Relaxed structures from a DFT study of Al at the Σ5 (001) twist grain boundary in fcc Cu

They can include metastable forms and reference structures, such as a clean host or a free molecule. Learned potentials proposed many of the starting structures, and made any amorphous part.

A periodic cell (AlCu149), relaxed in r2SCAN with the first 20 atoms held:
150
Lattice="5.6536 5.6536 0 -5.6536 5.6536 0 -2.8221 -0.5261 27.4167" pbc="T T T"
Cu 0.778 2.521 0.184
Cu -0.217 4.824 0.183
Cu -3.695 6.005 0.18
Cu 1.959 6.004 0.18
Cu -1.391 6.999 0.187
Cu 4.263 6.999 0.187
Cu 0.778 8.175 0.184
Cu -0.217 10.479 0.183
Cu -1.39 2.632 25.441
Cu -3.695 3.625 25.447
Cu -5.87 4.803 25.442
Cu -0.216 4.804 25.442
Cu -4.876 7.107 25.445
Cu 0.778 7.106 25.445
Cu -1.39 8.286 25.441
Cu -3.695 9.279 25.447
Cu -2.543 0.307 25.665
Cu -2.543 5.96 25.665
Cu -5.37 3.142 27.379
Cu 0.284 3.142 27.379
Cu -0.876 3.119 1.919
Cu -4.218 4.23 1.917
Cu 1.436 4.23 1.917
Cu -1.992 5.346 1.918
Cu 3.662 5.346 1.918
Cu -3.103 7.656 1.92
Cu 2.551 7.656 1.919
Cu -0.876 8.772 1.919
Cu 0.282 0.847 1.981
Cu 0.282 6.501 1.981
Cu -1.425 1.415 3.721
Cu 0.843 2.554 3.72
Cu -2.549 3.676 3.73
Cu 3.105 3.677 3.73
Cu -0.288 4.799 3.719
Cu -3.672 5.936 3.721
Cu 1.982 5.937 3.721
Cu -1.425 7.068 3.72
Cu 0.844 8.207 3.72
Cu -0.288 10.452 3.719
Cu 0.275 0.85 5.501
Cu -0.854 3.112 5.512
Cu -4.248 4.246 5.512
Cu 1.406 4.246 5.512
Cu -1.983 5.372 5.512
Cu 3.67 5.372 5.513
Cu 0.274 6.503 5.501
Cu -3.118 7.635 5.509
Cu 2.536 7.636 5.51
Cu -0.854 8.766 5.512
Cu -1.421 1.415 7.296
Cu 0.838 2.549 7.295
Cu -2.552 3.679 7.297
Cu -0.29 4.811 7.306
Cu -3.686 5.942 7.294
Cu 1.967 5.942 7.294
Cu -1.422 7.069 7.294
Cu 0.838 8.203 7.294
Cu -2.552 9.332 7.297
Cu -0.291 10.464 7.306
Cu -0.859 3.107 9.088
Cu -4.244 4.246 9.086
Cu 1.409 4.245 9.087
Cu -1.997 5.379 9.086
Cu 3.655 5.378 9.086
Cu -5.38 6.516 9.088
Cu 0.272 6.516 9.087
Cu -3.12 7.637 9.077
Cu 2.532 7.638 9.075
Cu -0.86 8.76 9.086
Cu -5.951 4.813 10.823
Cu -0.296 4.815 10.826
Cu -1.452 1.43 10.886
Cu 0.862 2.54 10.889
Cu -2.568 3.659 10.884
Cu -3.678 5.967 10.891
Cu 1.973 5.969 10.888
Cu -1.45 7.083 10.89
Cu 0.859 8.197 10.888
Cu -2.566 9.311 10.887
Cu -0.794 3.14 12.617
Cu -4.279 4.318 12.623
Cu 1.377 4.316 12.621
Cu -1.973 5.306 12.627
Cu 3.678 5.309 12.625
Cu -5.459 6.488 12.624
Cu 0.199 6.494 12.631
Cu -0.796 8.797 12.623
Cu -3.122 1.992 12.841
Cu -3.115 7.637 12.847
Cu -5.946 4.814 14.565
Cu -0.28 4.832 14.556
Cu -1.444 2.491 14.776
Cu -3.609 3.68 14.782
Cu 2.077 3.668 14.77
Cu -2.602 5.973 14.789
Cu 3.049 5.976 14.786
Cu -4.775 7.133 14.776
Cu 0.884 7.155 14.784
Cu -1.417 8.13 14.785
Cu -0.844 0.831 16.527
Al 0.28 3.156 16.515
Cu -1.967 4.278 16.532
Cu -4.268 5.375 16.529
Cu 1.411 5.391 16.529
Cu -0.823 6.494 16.532
Cu 0.279 8.801 16.528
Cu -1.945 9.91 16.529
Cu -3.108 2.006 16.592
Cu -3.093 7.637 16.591
Cu -1.411 2.567 18.345
Cu -3.679 3.705 18.341
Cu 1.991 3.698 18.343
Cu -5.937 4.818 18.348
Cu -2.539 5.946 18.34
Cu 3.117 5.947 18.338
Cu -4.812 7.075 18.343
Cu 0.85 7.088 18.34
Cu -1.396 8.211 18.338
Cu -0.276 4.83 18.353
Cu -0.849 0.866 20.129
Cu -3.11 1.999 20.123
Cu -5.367 3.127 20.141
Cu 0.288 3.127 20.141
Cu -1.977 4.261 20.131
Cu -4.24 5.387 20.133
Cu 1.421 5.391 20.129
Cu -0.844 6.523 20.133
Cu -3.105 7.647 20.119
Cu -1.972 9.908 20.132
Cu -2.543 0.302 21.906
Cu -1.421 2.562 21.915
Cu -3.664 3.693 21.919
Cu -5.934 4.832 21.919
Cu -0.279 4.832 21.915
Cu -2.544 5.956 21.907
Cu -4.802 7.079 21.915
Cu 0.852 7.079 21.918
Cu -1.42 8.214 21.919
Cu -3.663 9.346 21.914
Cu 0.285 3.129 23.65
Cu -3.099 1.973 23.715
Cu -5.369 3.128 23.651
Cu -1.987 4.284 23.712
Cu -4.213 5.4 23.715
Cu 1.44 5.399 23.713
Cu -6.525 6.512 23.711
Cu -0.872 6.511 23.712
Cu -3.1 7.627 23.713
Cu -1.988 9.938 23.713

A periodic cell (AlCu149), relaxed in r2SCAN with the first 20 atoms held:
150
Lattice="5.6536 5.6536 0 -5.6536 5.6536 0 -2.8221 -0.5261 27.4167" pbc="T T T"
Cu 0.778 2.521 0.184
Cu -0.217 4.824 0.183
Cu -3.695 6.005 0.18
Cu 1.959 6.004 0.18
Cu -1.391 6.999 0.187
Cu 4.263 6.999 0.187
Cu 0.778 8.175 0.184
Cu -0.217 10.479 0.183
Cu -1.39 2.632 25.441
Cu -3.695 3.625 25.447
Cu -5.87 4.803 25.442
Cu -0.216 4.804 25.442
Cu -4.876 7.107 25.445
Cu 0.778 7.106 25.445
Cu -1.39 8.286 25.441
Cu -3.695 9.279 25.447
Cu -2.543 0.307 25.665
Cu -2.543 5.96 25.665
Cu -5.37 3.142 27.379
Cu 0.284 3.142 27.379
Cu -0.874 3.118 1.921
Cu -4.216 4.229 1.918
Cu 1.437 4.229 1.918
Cu -1.99 5.345 1.919
Cu 3.664 5.346 1.919
Cu -3.101 7.655 1.921
Cu 2.552 7.655 1.921
Cu -0.875 8.772 1.921
Cu 0.284 0.847 1.983
Cu 0.283 6.5 1.982
Cu -1.422 1.414 3.722
Cu 0.847 2.553 3.723
Cu -2.545 3.675 3.733
Cu 3.107 3.675 3.732
Cu -0.285 4.798 3.722
Cu -3.668 5.935 3.722
Cu 1.984 5.935 3.724
Cu -1.423 7.066 3.723
Cu 0.846 8.205 3.722
Cu -0.285 10.451 3.72
Cu 0.281 0.846 5.503
Cu -0.847 3.109 5.516
Cu -4.244 4.242 5.513
Cu 1.411 4.245 5.517
Cu -1.98 5.368 5.517
Cu 3.676 5.371 5.513
Cu 0.277 6.501 5.506
Cu -3.113 7.633 5.513
Cu 2.541 7.633 5.513
Cu -0.851 8.764 5.513
Cu -1.409 1.411 7.296
Cu 0.849 2.544 7.299
Cu -2.548 3.671 7.301
Cu -0.284 4.808 7.309
Cu -3.682 5.933 7.296
Cu 1.976 5.944 7.298
Cu -1.421 7.067 7.298
Cu 0.838 8.2 7.297
Cu -2.544 9.335 7.298
Cu -0.284 10.461 7.308
Cu -0.848 3.094 9.091
Cu -4.242 4.231 9.092
Cu 1.427 4.246 9.091
Cu -2.001 5.37 9.091
Cu 3.669 5.384 9.092
Cu -5.363 6.507 9.093
Cu 0.276 6.521 9.093
Cu -3.113 7.634 9.083
Cu 2.541 7.633 9.081
Cu -0.862 8.761 9.092
Cu -5.942 4.809 10.833
Cu -1.422 1.428 10.903
Cu 0.894 2.529 10.908
Cu -2.569 3.631 10.908
Al -0.288 4.809 10.858
Cu -3.67 5.944 10.903
Cu 1.996 5.986 10.909
Cu -1.467 7.088 10.911
Cu 0.849 8.189 10.902
Cu -2.557 9.326 10.901
Cu -4.287 4.281 12.639
Cu 3.709 5.335 12.643
Cu -5.413 6.467 12.642
Cu -0.813 8.805 12.641
Cu -0.756 3.107 12.668
Cu 1.416 4.338 12.666
Cu -1.993 5.276 12.672
Cu 0.184 6.51 12.671
Cu -3.113 1.986 12.875
Cu -3.112 7.64 12.874
Cu -5.939 4.821 14.584
Cu -0.285 4.821 14.595
Cu -1.45 2.495 14.823
Cu -3.603 3.687 14.803
Cu 2.045 3.661 14.821
Cu -2.61 5.991 14.822
Cu 3.038 5.965 14.805
Cu -4.799 7.157 14.802
Cu 0.879 7.156 14.818
Cu -1.426 8.148 14.808
Cu -0.843 0.84 16.543
Cu 0.269 3.15 16.547
Cu -1.957 4.273 16.548
Cu -4.269 5.385 16.541
Cu 1.389 5.378 16.545
Cu -0.835 6.5 16.547
Cu 0.277 8.811 16.542
Cu -1.953 9.919 16.544
Cu -3.112 1.999 16.609
Cu -3.112 7.652 16.61
Cu -1.407 2.565 18.343
Cu -3.677 3.703 18.342
Cu 1.977 3.7 18.344
Cu -2.545 5.95 18.342
Cu 3.109 5.946 18.34
Cu -4.817 7.086 18.342
Cu 0.839 7.088 18.343
Cu -1.404 8.22 18.342
Cu -5.936 4.825 18.351
Cu -0.282 4.824 18.352
Cu -0.85 0.869 20.128
Cu -3.112 1.998 20.118
Cu -5.37 3.13 20.138
Cu 0.283 3.129 20.138
Cu -1.977 4.259 20.128
Cu -4.241 5.391 20.128
Cu 1.413 5.39 20.128
Cu -0.85 6.523 20.128
Cu -3.111 7.652 20.118
Cu -1.977 9.912 20.128
Cu -2.546 0.303 21.904
Cu -1.422 2.562 21.914
Cu -3.666 3.694 21.913
Cu -5.937 4.833 21.916
Cu -0.283 4.833 21.915
Cu -2.546 5.957 21.904
Cu -4.805 7.08 21.914
Cu 0.849 7.08 21.914
Cu -1.422 8.216 21.914
Cu -3.666 9.348 21.914
Cu -5.369 3.129 23.649
Cu 0.284 3.129 23.649
Cu -3.101 1.974 23.712
Cu -1.989 4.284 23.711
Cu -4.215 5.4 23.713
Cu 1.439 5.4 23.712
Cu -6.527 6.512 23.71
Cu -0.873 6.512 23.71
Cu -3.101 7.628 23.712
Cu -1.99 9.938 23.711

A periodic cell (Cu150), relaxed in r2SCAN with the first 20 atoms held:
150
Lattice="5.6536 5.6536 0 -5.6536 5.6536 0 -2.8221 -0.5261 27.4167" pbc="T T T"
Cu 0.778 2.521 0.184
Cu -0.217 4.824 0.183
Cu -3.695 6.005 0.18
Cu 1.959 6.004 0.18
Cu -1.391 6.999 0.187
Cu 4.263 6.999 0.187
Cu 0.778 8.175 0.184
Cu -0.217 10.479 0.183
Cu -1.39 2.632 25.441
Cu -3.695 3.625 25.447
Cu -5.87 4.803 25.442
Cu -0.216 4.804 25.442
Cu -4.876 7.107 25.445
Cu 0.778 7.106 25.445
Cu -1.39 8.286 25.441
Cu -3.695 9.279 25.447
Cu -2.543 0.307 25.665
Cu -2.543 5.96 25.665
Cu -5.37 3.142 27.379
Cu 0.284 3.142 27.379
Cu -0.874 3.118 1.923
Cu -4.217 4.23 1.92
Cu 1.437 4.229 1.92
Cu -1.99 5.346 1.921
Cu 3.664 5.346 1.921
Cu -3.102 7.655 1.923
Cu 2.552 7.655 1.923
Cu -0.874 8.772 1.922
Cu 0.283 0.847 1.984
Cu 0.283 6.5 1.984
Cu -1.422 1.413 3.726
Cu 0.846 2.552 3.726
Cu -2.546 3.675 3.736
Cu 3.108 3.675 3.736
Cu -0.285 4.798 3.725
Cu -3.669 5.935 3.727
Cu 1.985 5.935 3.727
Cu -1.422 7.067 3.726
Cu 0.847 8.206 3.726
Cu -0.285 10.451 3.725
Cu 0.279 0.848 5.51
Cu -0.85 3.11 5.521
Cu -4.243 4.243 5.521
Cu 1.41 4.244 5.521
Cu -1.979 5.37 5.521
Cu 3.675 5.37 5.521
Cu 0.279 6.501 5.51
Cu -3.113 7.633 5.518
Cu 2.541 7.633 5.518
Cu -0.85 8.763 5.521
Cu -1.416 1.412 7.306
Cu 0.844 2.546 7.306
Cu -2.546 3.676 7.308
Cu -0.285 4.808 7.317
Cu -3.68 5.939 7.306
Cu 1.974 5.939 7.306
Cu -1.416 7.066 7.306
Cu 0.844 8.199 7.306
Cu -2.546 9.33 7.308
Cu -0.285 10.462 7.317
Cu -0.852 3.103 9.101
Cu -4.237 4.242 9.101
Cu 1.417 4.242 9.101
Cu -1.99 5.374 9.101
Cu 3.663 5.375 9.101
Cu -5.374 6.512 9.102
Cu 0.28 6.512 9.102
Cu -3.113 7.634 9.091
Cu 2.54 7.634 9.091
Cu -0.852 8.757 9.101
Cu -5.942 4.809 10.843
Cu -0.289 4.809 10.843
Cu -1.442 1.426 10.907
Cu 0.869 2.537 10.905
Cu -2.558 3.654 10.904
Cu -3.67 5.964 10.906
Cu 1.984 5.964 10.906
Cu -1.443 7.08 10.907
Cu 0.869 8.191 10.905
Cu -2.557 9.308 10.904
Cu -0.783 3.135 12.643
Cu -4.268 4.311 12.641
Cu 1.386 4.311 12.641
Cu -1.965 5.305 12.646
Cu 3.689 5.305 12.646
Cu -5.443 6.484 12.645
Cu 0.21 6.484 12.644
Cu -0.783 8.789 12.644
Cu -3.113 1.987 12.866
Cu -3.113 7.64 12.866
Cu -5.939 4.821 14.581
Cu -0.285 4.821 14.581
Cu -1.438 2.497 14.806
Cu -3.608 3.675 14.802
Cu 2.046 3.675 14.802
Cu -2.612 5.978 14.803
Cu 3.042 5.978 14.803
Cu -4.787 7.155 14.8
Cu 0.866 7.155 14.799
Cu -1.438 8.15 14.805
Cu -0.839 0.843 16.537
Cu 0.272 3.154 16.536
Cu -1.956 4.27 16.538
Cu -4.267 5.381 16.535
Cu 1.387 5.381 16.535
Cu -0.839 6.497 16.537
Cu 0.272 8.807 16.536
Cu -1.956 9.923 16.538
Cu -3.112 1.998 16.598
Cu -3.112 7.652 16.598
Cu -1.406 2.565 18.336
Cu -3.677 3.702 18.336
Cu 1.977 3.701 18.336
Cu -5.936 4.825 18.346
Cu -0.283 4.825 18.346
Cu -2.545 5.949 18.334
Cu 3.108 5.949 18.334
Cu -4.815 7.087 18.336
Cu 0.838 7.087 18.336
Cu -1.406 8.219 18.336
Cu -0.85 0.869 20.124
Cu -3.112 1.998 20.114
Cu -5.37 3.129 20.133
Cu 0.283 3.129 20.133
Cu -1.978 4.259 20.123
Cu -4.241 5.391 20.123
Cu 1.413 5.391 20.123
Cu -0.85 6.523 20.124
Cu -3.112 7.652 20.114
Cu -1.978 9.912 20.123
Cu -2.546 0.303 21.901
Cu -1.422 2.563 21.911
Cu -3.667 3.694 21.91
Cu -5.937 4.833 21.912
Cu -0.283 4.833 21.912
Cu -2.546 5.957 21.901
Cu -4.805 7.08 21.91
Cu 0.849 7.08 21.91
Cu -1.422 8.216 21.911
Cu -3.667 9.348 21.91
Cu -5.37 3.129 23.648
Cu 0.284 3.129 23.648
Cu -3.101 1.974 23.71
Cu -1.989 4.284 23.709
Cu -4.215 5.4 23.711
Cu 1.439 5.4 23.711
Cu -6.526 6.512 23.709
Cu -0.873 6.512 23.708
Cu -3.101 7.628 23.71
Cu -1.989 9.938 23.709

A slab (AlCu149), relaxed in r2SCAN with the first 20 atoms held:
150
Lattice="5.6536 5.6536 0 -5.6536 5.6536 0 0 0 38.16" pbc="T T F"
Cu 0.785 1.468 17.111
Cu -1.386 2.646 17.111
Cu 1.963 3.638 17.111
Cu -0.207 4.817 17.111
Cu 0.785 7.121 17.111
Cu -1.386 8.3 17.111
Cu 1.963 9.292 17.111
Cu -0.207 10.47 17.111
Cu -2.538 5.969 17.332
Cu 3.116 5.969 17.332
Cu 0.289 3.142 19.046
Cu 0.289 8.796 19.046
Cu -3.035 4.294 19.266
Cu 2.619 4.294 19.266
Cu -0.863 5.473 19.266
Cu 4.791 5.473 19.266
Cu -4.213 6.466 19.266
Cu 1.441 6.465 19.266
Cu -2.042 7.644 19.266
Cu 3.612 7.644 19.266
Al -0.277 4.837 6.401
Cu 0.843 1.45 6.484
Cu -1.422 2.569 6.483
Cu -3.665 3.719 6.485
Cu 1.993 3.694 6.482
Cu -2.546 5.983 6.483
Cu 3.112 5.958 6.485
Cu 0.869 7.106 6.484
Cu -1.396 8.226 6.484
Cu -0.277 10.492 6.487
Cu -0.852 0.875 8.221
Cu 0.285 3.133 8.227
Cu -1.982 4.277 8.228
Cu 3.688 4.262 8.22
Cu -4.242 5.414 8.22
Cu 1.428 5.398 8.229
Cu -0.838 6.543 8.228
Cu -3.104 7.665 8.225
Cu 2.55 7.665 8.226
Cu 0.299 8.802 8.22
Cu 0.849 1.443 10.018
Cu -1.411 2.574 10.012
Cu -3.673 3.711 10.018
Cu 1.988 3.702 10.012
Cu -0.276 4.837 9.999
Cu -2.542 5.973 10.011
Cu 3.119 5.964 10.017
Cu 0.857 7.104 10.012
Cu -1.402 8.235 10.018
Cu -0.276 10.491 10.017
Cu -0.842 0.883 11.801
Cu 0.287 3.145 11.804
Cu -1.968 4.274 11.794
Cu 3.681 4.273 11.801
Cu -4.233 5.402 11.801
Cu 1.416 5.4 11.793
Cu -0.841 6.533 11.793
Cu -3.105 7.665 11.796
Cu 2.549 7.665 11.796
Cu 0.289 8.795 11.811
Cu 0.855 1.441 13.583
Cu -1.415 2.578 13.583
Cu -3.658 3.707 13.583
Cu 1.992 3.708 13.583
Cu -0.277 4.846 13.587
Cu -2.537 5.969 13.573
Cu 3.113 5.97 13.573
Cu 0.854 7.09 13.584
Cu -1.416 8.227 13.582
Cu -0.277 10.5 13.582
Cu 0.288 3.142 15.319
Cu 0.289 8.796 15.317
Cu -0.867 0.871 15.38
Cu -1.983 4.298 15.383
Cu 3.672 4.298 15.38
Cu -4.21 5.413 15.379
Cu 1.445 5.413 15.382
Cu -0.867 6.525 15.382
Cu -3.094 7.64 15.383
Cu 2.56 7.64 15.383
Cu -0.267 1.471 21
Cu 1.96 2.586 21.002
Cu -1.383 3.698 21.001
Cu -4.809 4.813 20.999
Cu 0.845 4.813 21.001
Cu -0.266 7.125 21
Cu 1.96 8.24 21.001
Cu -1.383 9.352 21
Cu -2.538 5.969 21.064
Cu 3.116 5.969 21.064
Cu -1.972 2.019 22.802
Cu 0.289 3.142 22.812
Cu -3.104 4.265 22.802
Cu 2.55 4.265 22.802
Cu -0.834 5.403 22.802
Cu 4.82 5.403 22.801
Cu -4.243 6.535 22.802
Cu 1.411 6.535 22.802
Cu -1.971 7.673 22.802
Cu 0.289 8.796 22.812
Cu -0.278 1.446 24.593
Cu 1.985 2.576 24.592
Cu -1.407 3.709 24.592
Cu -4.798 4.838 24.593
Cu 0.856 4.838 24.592
Cu -2.538 5.969 24.582
Cu 3.116 5.969 24.582
Cu -0.278 7.1 24.593
Cu 1.985 8.229 24.592
Cu -1.407 9.363 24.593
Cu -1.974 2.011 26.378
Cu 0.289 3.143 26.379
Cu -3.102 4.274 26.378
Cu 2.552 4.274 26.378
Cu -0.843 5.405 26.378
Cu 4.811 5.405 26.379
Cu -4.233 6.534 26.378
Cu 1.421 6.533 26.378
Cu -1.974 7.664 26.378
Cu 0.289 8.796 26.38
Cu -0.277 1.446 28.169
Cu 1.985 2.577 28.17
Cu -1.407 3.708 28.17
Cu -4.799 4.839 28.169
Cu 0.854 4.839 28.169
Cu -2.538 5.969 28.171
Cu 3.116 5.969 28.171
Cu -0.277 7.099 28.17
Cu 1.985 8.231 28.17
Cu -1.407 9.361 28.17
Cu -1.972 2.012 29.968
Cu 0.289 3.143 29.968
Cu -3.104 4.273 29.968
Cu 2.55 4.273 29.968
Cu -0.841 5.404 29.968
Cu 4.812 5.404 29.968
Cu -4.234 6.535 29.968
Cu 1.419 6.535 29.968
Cu -1.972 7.666 29.968
Cu 0.289 8.796 29.967
Cu -0.276 1.447 31.702
Cu 1.985 2.577 31.701
Cu -1.407 3.708 31.702
Cu -4.8 4.838 31.702
Cu 0.854 4.838 31.702
Cu -2.538 5.969 31.701
Cu 3.116 5.969 31.701
Cu -0.276 7.1 31.702
Cu 1.985 8.231 31.702
Cu -1.407 9.361 31.702

A slab (AlCu149), relaxed in r2SCAN with the first 20 atoms held:
150
Lattice="5.6536 5.6536 0 -5.6536 5.6536 0 0 0 38.16" pbc="T T F"
Cu 0.785 1.468 17.111
Cu -1.386 2.646 17.111
Cu 1.963 3.638 17.111
Cu -0.207 4.817 17.111
Cu 0.785 7.121 17.111
Cu -1.386 8.3 17.111
Cu 1.963 9.292 17.111
Cu -0.207 10.47 17.111
Cu -2.538 5.969 17.332
Cu 3.116 5.969 17.332
Cu 0.289 3.142 19.046
Cu 0.289 8.796 19.046
Cu -3.035 4.294 19.266
Cu 2.619 4.294 19.266
Cu -0.863 5.473 19.266
Cu 4.791 5.473 19.266
Cu -4.213 6.466 19.266
Cu 1.441 6.465 19.266
Cu -2.042 7.644 19.266
Cu 3.612 7.644 19.266
Cu 0.855 1.447 6.489
Cu -1.407 2.577 6.489
Cu -3.668 3.708 6.489
Cu 1.986 3.708 6.489
Cu -0.276 4.839 6.489
Cu -2.537 5.97 6.489
Cu 3.116 5.97 6.489
Cu 0.855 7.1 6.489
Cu -1.407 8.231 6.489
Cu -0.276 10.493 6.489
Cu -0.841 0.882 8.22
Cu 0.289 3.143 8.22
Cu -1.972 4.273 8.22
Cu 3.682 4.273 8.22
Cu -4.234 5.404 8.22
Cu 1.42 5.404 8.22
Cu -0.841 6.535 8.22
Cu -3.103 7.666 8.22
Cu 2.551 7.666 8.22
Cu 0.289 8.796 8.219
Cu 0.854 1.447 10.013
Cu -1.406 2.578 10.013
Cu -3.669 3.707 10.013
Cu 1.985 3.707 10.013
Cu -0.275 4.838 10.013
Cu -2.537 5.97 10.011
Cu 3.116 5.97 10.011
Cu 0.854 7.101 10.013
Cu -1.406 8.232 10.013
Cu -0.275 10.492 10.013
Cu -0.842 0.883 11.797
Cu 0.289 3.143 11.807
Cu -1.971 4.274 11.797
Cu 3.683 4.274 11.797
Cu -4.234 5.403 11.797
Cu 1.42 5.403 11.797
Cu -0.842 6.536 11.796
Cu -3.105 7.665 11.797
Cu 2.549 7.665 11.797
Cu 0.289 8.796 11.807
Cu 0.855 1.438 13.583
Cu -1.415 2.577 13.583
Cu -3.66 3.708 13.583
Cu 1.993 3.708 13.582
Cu -0.277 4.846 13.583
Cu -2.538 5.969 13.573
Cu 3.116 5.969 13.573
Cu 0.855 7.092 13.583
Cu -1.415 8.23 13.582
Cu -0.276 10.5 13.583
Cu 0.289 3.142 15.318
Cu 0.289 8.796 15.318
Cu -0.867 0.871 15.381
Cu -1.982 4.298 15.381
Cu 3.671 4.298 15.381
Cu -4.209 5.413 15.381
Cu 1.445 5.413 15.381
Cu -0.867 6.525 15.381
Cu -3.094 7.64 15.381
Cu 2.56 7.64 15.381
Cu -0.267 1.471 21
Cu 1.96 2.587 21.001
Cu -1.383 3.698 21.001
Cu -4.809 4.814 21.001
Cu 0.844 4.813 21
Cu -0.266 7.125 21
Cu 1.961 8.24 21.001
Cu -1.382 9.352 21.001
Cu -2.538 5.969 21.064
Cu 3.116 5.969 21.064
Cu -1.971 2.02 22.804
Cu 0.289 3.143 22.813
Cu -3.103 4.265 22.805
Cu 2.55 4.265 22.804
Cu -0.834 5.404 22.804
Cu 4.821 5.403 22.802
Cu -4.242 6.535 22.804
Cu 1.412 6.535 22.802
Cu -1.971 7.673 22.802
Cu 0.29 8.796 22.814
Cu -0.277 1.446 24.595
Cu 1.985 2.575 24.594
Cu -1.406 3.711 24.596
Cu -4.797 4.837 24.596
Cu 0.857 4.84 24.594
Cu -2.538 5.97 24.586
Cu 3.118 5.97 24.584
Cu -0.277 7.1 24.594
Cu 1.987 8.229 24.596
Cu -1.406 9.362 24.594
Cu -1.969 2.01 26.382
Cu 0.291 3.146 26.38
Cu -3.101 4.274 26.382
Cu 2.553 4.274 26.378
Cu -0.841 5.409 26.382
Cu 4.811 5.401 26.378
Cu -4.235 6.535 26.382
Cu 1.425 6.532 26.378
Cu -1.976 7.667 26.379
Cu 0.29 8.793 26.384
Cu -0.275 1.446 28.173
Cu 1.981 2.584 28.174
Cu -1.395 3.709 28.177
Cu -4.808 4.838 28.176
Cu 0.861 4.845 28.174
Cu -2.537 5.982 28.178
Cu 3.123 5.962 28.175
Cu -0.275 7.1 28.173
Cu 1.987 8.219 28.177
Cu -1.411 9.356 28.174
Cu -1.955 1.996 29.982
Cu 0.29 3.155 29.981
Al -3.102 4.273 29.982
Cu 2.552 4.273 29.978
Cu -0.826 5.421 29.981
Cu 4.814 5.392 29.981
Cu 1.432 6.533 29.98
Cu -4.248 6.551 29.982
Cu -1.982 7.668 29.98
Cu 0.277 8.779 29.981
Cu -0.274 1.447 31.721
Cu 1.972 2.59 31.721
Cu -1.391 3.716 31.73
Cu -4.812 4.831 31.73
Cu 0.866 4.853 31.721
Cu -2.543 5.986 31.729
Cu 3.132 5.958 31.721
Cu -0.275 7.1 31.72
Cu 1.994 8.214 31.728
Cu -1.415 9.348 31.721
